Relaxed structures: P63mc ZnS(0001)A [4H polytype] on Fm-3m CaF2(111)

4 cells of ZnS(0001)A on 4 of CaF2(111), with [1-210] along [10-1]; the film is strained by +1.1% and +1.1% in the plane and −0.6% along its normal. The learned potential PET-MAD placed the film on the substrate, for up to three pairs of terminations. DFT then relaxed up to 6 Å on each side of the interface, with the rest of the substrate held and the rest of the film rigid, and the same atoms of each slab alone.

The strained slab of P63mc ZnS(0001)A [4H polytype] alone (32 S and 32 Zn atoms), relaxed in r2SCAN+rVV10:
64
Lattice="7.6747 0 0 -3.8374 6.6465 0 0 0 38.4" pbc="T T F"
S 3.708 2.325 7.15
Zn 2.032 1.357 8.581
Zn 5.383 1.357 8.58
Zn 3.708 4.26 8.582
S 7.545 0.109 9.046
Zn -0.129 4.54 9.456
S 3.708 0.093 9.662
S 1.776 3.439 9.662
S 5.64 3.439 9.662
Zn 7.546 0.107 11.493
Zn 3.709 0.093 11.973
Zn 1.778 3.437 11.973
Zn 5.64 3.437 11.974
S -0.128 2.251 12.594
S 3.709 2.322 12.647
S -2.109 5.681 12.595
S 1.852 5.681 12.595
Zn -0.128 2.32 14.94
Zn 3.71 2.32 14.94
Zn -2.046 5.643 14.94
Zn 1.791 5.643 14.94
S 3.71 0.105 15.696
S 7.547 0.105 15.696
S 1.791 3.428 15.696
S 5.628 3.428 15.696
Zn 3.709 0.105 18.024
Zn 7.547 0.105 18.024
Zn 1.791 3.428 18.024
Zn 5.628 3.428 18.024
S 1.791 1.213 18.78
S 5.628 1.213 18.78
S -0.128 4.536 18.78
S 3.709 4.536 18.78
Zn 1.791 1.212 21.115
Zn 5.628 1.212 21.115
Zn -0.128 4.536 21.115
Zn 3.71 4.536 21.115
S 3.71 0.104 21.87
S 7.547 0.104 21.87
S 1.791 3.428 21.87
S 5.628 3.428 21.87
Zn 3.71 0.105 24.198
Zn 7.547 0.105 24.198
Zn 1.791 3.428 24.198
Zn 5.629 3.428 24.198
S -0.127 2.32 24.955
S 3.71 2.32 24.955
S -2.046 5.643 24.955
S 1.791 5.643 24.955
Zn -0.132 2.319 27.275
Zn 3.706 2.301 27.292
Zn -2.031 5.654 27.291
Zn 1.77 5.653 27.292
S 3.707 0.106 28.027
S 7.544 0.087 28.052
S 1.801 3.436 28.052
S 5.611 3.437 28.052
Zn -0.134 0.566 30.315
Zn -1.656 3.201 30.315
Zn 1.385 3.201 30.315
Zn 3.702 0.11 30.375
S 1.816 1.197 31.227
S 5.591 1.197 31.226
S -0.134 4.577 31.224

The interface (24 Ca, 48 F, 32 S and 32 Zn atoms), relaxed in r2SCAN+rVV10:
136
Lattice="7.6747 0 0 -3.8374 6.6465 0 0 0 56" pbc="T T F"
F 0.004 0.002 6.805
F 3.842 0.002 6.805
F -1.914 3.325 6.805
F 1.923 3.325 6.805
Ca 1.921 1.106 7.614
Ca 5.758 1.106 7.614
Ca 0.002 4.429 7.614
Ca 3.839 4.429 7.614
F 0.004 2.216 8.405
F 3.842 2.216 8.405
F -1.914 5.539 8.405
F 1.923 5.539 8.405
F 1.919 1.107 9.947
F 5.756 1.107 9.947
F 0 4.431 9.947
F 3.838 4.431 9.947
Ca -0.004 2.215 10.731
Ca 3.834 2.215 10.731
Ca -1.922 5.538 10.731
Ca 1.915 5.538 10.731
F 1.919 3.322 11.519
F 5.756 3.322 11.519
F 0 6.645 11.519
F 3.838 6.645 11.519
F 0 2.216 13.091
F 3.837 2.216 13.091
F -1.919 5.539 13.091
F 1.919 5.539 13.091
Ca 0 0 13.874
Ca 3.837 0 13.874
Ca -1.919 3.323 13.874
Ca 1.919 3.323 13.874
F 1.919 1.108 14.657
F 5.756 1.108 14.657
F 0 4.431 14.657
F 3.837 4.431 14.657
F 0 0 16.224
F 3.837 0 16.224
F -1.919 3.323 16.224
F 1.919 3.323 16.224
Ca 1.919 1.108 17.007
Ca 5.756 1.108 17.007
Ca 0 4.431 17.007
Ca 3.837 4.431 17.007
F 0 2.216 17.79
F 3.837 2.216 17.79
F -1.919 5.539 17.79
F 1.919 5.539 17.79
F 1.953 1.108 19.347
F 5.718 1.115 19.34
F 3.84 4.389 19.333
F -0.007 4.439 19.369
Ca -0.008 2.18 20.129
Ca 3.834 2.216 20.083
Ca -1.925 5.548 20.154
Ca 1.924 5.534 20.156
F 3.824 6.604 20.7
F 1.961 3.297 20.903
F 5.696 3.298 20.921
F 3.858 0.085 20.986
F 0.054 1.884 22.436
F -0.021 4.487 22.437
F -2.178 5.7 22.633
F 3.806 2.246 22.678
F 2.219 5.578 22.689
Ca 1.797 3.338 23.137
Ca -1.934 3.453 23.149
Ca 0.014 6.592 23.233
Ca 0.01 0.076 23.725
F 5.577 0.837 24.534
F 2.161 0.857 24.631
F 3.979 4.495 24.711
S -0.112 3.088 25.09
Zn 6.116 1.54 26.439
Zn 2.126 1.187 26.671
Zn 3.937 4.53 26.755
Zn 0.088 4.46 26.87
S 0.135 0.134 27.308
S 4.093 0.099 27.286
S 2.111 3.374 27.513
S -1.922 3.489 27.664
Zn 3.981 0.075 29.645
Zn 0.122 0.12 29.708
Zn 2.074 3.383 29.828
Zn -1.843 3.41 29.94
S 2.064 1.156 30.513
S 5.873 1.167 30.535
S 0.135 4.521 30.533
S 3.93 4.577 30.576
Zn 2.041 1.196 32.865
Zn 5.878 1.196 32.865
Zn 0.122 4.519 32.865
Zn 3.959 4.519 32.865
S 0.122 2.304 33.622
S 3.959 2.304 33.622
S -1.797 5.627 33.622
S 2.041 5.627 33.622
Zn 0.122 2.304 35.957
Zn 3.96 2.304 35.957
Zn -1.796 5.627 35.957
Zn 2.041 5.627 35.957
S 2.041 1.196 36.712
S 5.878 1.196 36.712
S 0.122 4.519 36.712
S 3.96 4.519 36.712
Zn 2.041 1.196 39.04
Zn 5.879 1.196 39.04
Zn 0.123 4.519 39.04
Zn 3.96 4.519 39.04
S 0.122 0.088 39.797
S 3.96 0.088 39.797
S -1.796 3.412 39.797
S 2.041 3.412 39.797
Zn 0.122 0.088 42.131
Zn 3.96 0.088 42.131
Zn -1.796 3.412 42.131
Zn 2.041 3.412 42.131
S 2.041 1.196 42.887
S 5.878 1.196 42.887
S 0.122 4.519 42.887
S 3.96 4.519 42.887
Zn 2.037 1.182 45.214
Zn 5.874 1.198 45.23
Zn 0.104 4.528 45.214
Zn 3.969 4.529 45.214
S -1.801 5.629 45.942
S 0.117 2.304 45.981
S 3.957 2.305 45.98
S 2.037 5.63 45.981
Zn 0.513 2.536 48.253
Zn 3.56 2.531 48.252
Zn 2.033 5.172 48.253
Zn -1.805 5.629 48.3
S 2.034 1.159 49.161
S 0.081 4.541 49.162
S 3.985 4.539 49.162

The strained slab of P63mc ZnS(0001)A [4H polytype] alone (32 S and 32 Zn atoms), relaxed in r2SCAN+rVV10:
64
Lattice="7.6747 0 0 -3.8374 6.6465 0 0 0 38.4" pbc="T T F"
S 0.113 2.271 7.136
Zn 1.786 1.304 8.569
Zn 6.115 1.304 8.568
Zn 0.114 4.202 8.57
S 3.95 0.055 9.039
Zn 3.95 4.486 9.492
S 0.113 0.044 9.659
S -1.815 3.383 9.658
S 2.041 3.383 9.659
Zn 3.95 0.054 11.484
Zn 0.112 0.093 11.973
Zn -1.772 3.357 11.973
Zn 1.997 3.357 11.974
S 2.094 1.125 12.599
S 5.805 1.125 12.599
S 0.112 4.557 12.599
S 3.95 4.485 12.659
Zn 2.031 1.161 14.941
Zn 5.868 1.161 14.941
Zn 0.112 4.485 14.941
Zn 3.949 4.485 14.941
S 0.112 2.269 15.697
S 3.949 2.269 15.697
S -1.807 5.593 15.697
S 2.031 5.593 15.697
Zn 0.112 2.269 18.032
Zn 3.95 2.269 18.032
Zn -1.806 5.592 18.032
Zn 2.031 5.592 18.032
S 2.031 1.161 18.788
S 5.868 1.161 18.788
S 0.112 4.484 18.788
S 3.95 4.484 18.788
Zn 2.031 1.161 21.116
Zn 5.869 1.161 21.116
Zn 0.113 4.485 21.116
Zn 3.95 4.485 21.116
S 0.113 0.053 21.872
S 3.95 0.053 21.872
S -1.806 3.377 21.872
S 2.031 3.377 21.872
Zn 0.112 0.054 24.207
Zn 3.95 0.054 24.207
Zn -1.806 3.377 24.207
Zn 2.031 3.377 24.207
S 2.031 1.161 24.962
S 5.868 1.161 24.962
S 0.112 4.485 24.962
S 3.95 4.485 24.962
Zn 2.027 1.147 27.29
Zn 5.864 1.163 27.306
Zn 0.094 4.494 27.29
Zn 3.959 4.495 27.289
S -1.811 5.594 28.017
S 0.108 2.269 28.056
S 3.947 2.27 28.056
S 2.027 5.595 28.057
Zn 0.503 2.502 30.329
Zn 3.55 2.496 30.327
Zn 2.023 5.137 30.329
Zn -1.815 5.594 30.376
S 2.024 1.125 31.237
S 0.072 4.507 31.238
S 3.975 4.504 31.237
